Relaxed structures: LaNi3GaB

One point defect at a time was put into LaNi3GaB: Ga-on-B antisite; Ga vacancy; La vacancy (next to 6 B, 2 La and 12 Ni). The perfect cell has 36 atoms. Its lattice was held, and the atoms relaxed.

LaNi3GaB (started in P-31m), relaxed in r2SCAN+SOC:
{"group": "P6/mmm", "cell": {"a": 5.353, "c": 6.601}, "sites": [["B", "2d", "1/3", "2/3", 0.5], ["Ga", "2c", "1/3", "2/3", 0], ["La", "1a", 0, 0, 0], ["La", "1b", 0, 0, 0.5], ["Ni", "6i", 0, 0.5, 0.2989]]}

A neutral Ga-on-B antisite in LaNi3GaB (P-31m), 36-atom cell, relaxed in r2SCAN:
{"group": "R32", "cell": {"a": 9.271, "c": 19.808}, "sites": [["B", "6c", 0, 0, 0.3319], ["B", "9d", 0, 0.3394, 0], ["Ga", "3a", 0, 0, 0], ["Ga", "3b", 0, 0, 0.5], ["Ga", "6c", 0, 0, 0.1626], ["Ga", "9e", 0, 0.3181, 0.5], ["La", "9d", 0, 0.6645, 0], ["La", "9e", 0, 0.6566, 0.5], ["Ni", "18f", 0, 0.1887, 0.0735], ["Ni", "18f", 0.0059, 0.166, 0.3995], ["Ni", "18f", 0.0062, 0.1667, 0.2649]]}

A neutral Ga-on-B antisite in LaNi3GaB (P-31m), 36-atom cell, relaxed in PBEsol:
{"group": "R32", "cell": {"a": 9.2, "c": 19.718}, "sites": [["B", "6c", 0, 0, 0.3317], ["B", "9d", 0, 0.3359, 0], ["Ga", "3a", 0, 0, 0], ["Ga", "3b", 0, 0, 0.5], ["Ga", "6c", 0, 0, 0.1645], ["Ga", "9e", 0, 0.3168, 0.5], ["La", "9d", 0, 0.6638, 0], ["La", "9e", 0, 0.6562, 0.5], ["Ni", "18f", 0.0003, 0.1861, 0.0748], ["Ni", "18f", 0.0039, 0.1655, 0.3993], ["Ni", "18f", 0.0046, 0.1672, 0.2651]]}

A neutral Ga vacancy in LaNi3GaB (P-31m), 36-atom cell, relaxed in r2SCAN:
{"group": "R32", "cell": {"a": 9.271, "c": 19.808}, "sites": [["B", "3a", 0, 0, 0], ["B", "6c", 0, 0, 0.336], ["B", "9d", 0, 0.3342, 0], ["Ga", "6c", 0, 0, 0.1664], ["Ga", "9e", 0, 0.3677, 0.5], ["La", "9d", 0, 0.6695, 0], ["La", "9e", 0, 0.7234, 0.5], ["Ni", "18f", 0.0002, 0.1654, 0.2668], ["Ni", "18f", 0.0004, 0.1669, 0.9338], ["Ni", "18f", 0.0006, 0.1697, 0.4002]]}

A neutral Ga vacancy in LaNi3GaB (P-31m), 36-atom cell, relaxed in PBEsol:
{"group": "R32", "cell": {"a": 9.2, "c": 19.718}, "sites": [["B", "3b", 0, 0, 0.5], ["B", "6c", 0, 0, 0.1637], ["B", "9e", 0, 0.3349, 0.5], ["Ga", "6c", 0, 0, 0.3337], ["Ga", "9d", 0, 0.366, 0], ["La", "9d", 0, 0.7205, 0], ["La", "9e", 0, 0.669, 0.5], ["Ni", "18f", 0.0004, 0.1653, 0.7668], ["Ni", "18f", 0.0005, 0.1672, 0.4337], ["Ni", "18f", 0.0009, 0.1695, 0.9012]]}

A neutral La vacancy (next to 6 B, 2 La and 12 Ni) in LaNi3GaB (P-31m), 36-atom cell, relaxed in r2SCAN:
{"group": "R-3m", "cell": {"a": 9.271, "c": 19.808}, "sites": [["B", "18g", 0, 0.336, 0.5], ["Ga", "18f", 0, 0.3408, 0], ["La", "3a", 0, 0, 0], ["La", "6c", 0, 0, 0.1841], ["La", "6c", 0, 0, 0.3898], ["Ni", "18h", 0.0053, 0.5027, 0.1025], ["Ni", "18h", 0.0057, 0.5029, 0.769], ["Ni", "18h", 0.0124, 0.5062, 0.5671]]}

A neutral La vacancy (next to 6 B, 2 La and 12 Ni) in LaNi3GaB (P-31m), 36-atom cell, relaxed in PBEsol:
{"group": "R-3m", "cell": {"a": 9.2, "c": 19.718}, "sites": [["B", "18g", 0, 0.3361, 0.5], ["Ga", "18f", 0, 0.3399, 0], ["La", "3a", 0, 0, 0], ["La", "6c", 0, 0, 0.1816], ["La", "6c", 0, 0, 0.3848], ["Ni", "18h", 0.0045, 0.5023, 0.7686], ["Ni", "18h", 0.0052, 0.5026, 0.1022], ["Ni", "18h", 0.0114, 0.5057, 0.5675]]}

A neutral La vacancy (next to 6 B, 2 La and 12 Ni) in LaNi3GaB (P-31m), 36-atom cell, relaxed in r2SCAN+SOC:
{"group": "R-3m", "cell": {"a": 9.272, "c": 19.804}, "sites": [["B", "18g", 0, 0.336, 0.5], ["Ga", "18f", 0, 0.3407, 0], ["La", "3a", 0, 0, 0], ["La", "6c", 0, 0, 0.1839], ["La", "6c", 0, 0, 0.3892], ["Ni", "18h", 0.0053, 0.5026, 0.1025], ["Ni", "18h", 0.0056, 0.5028, 0.769], ["Ni", "18h", 0.0123, 0.5061, 0.5671]]}
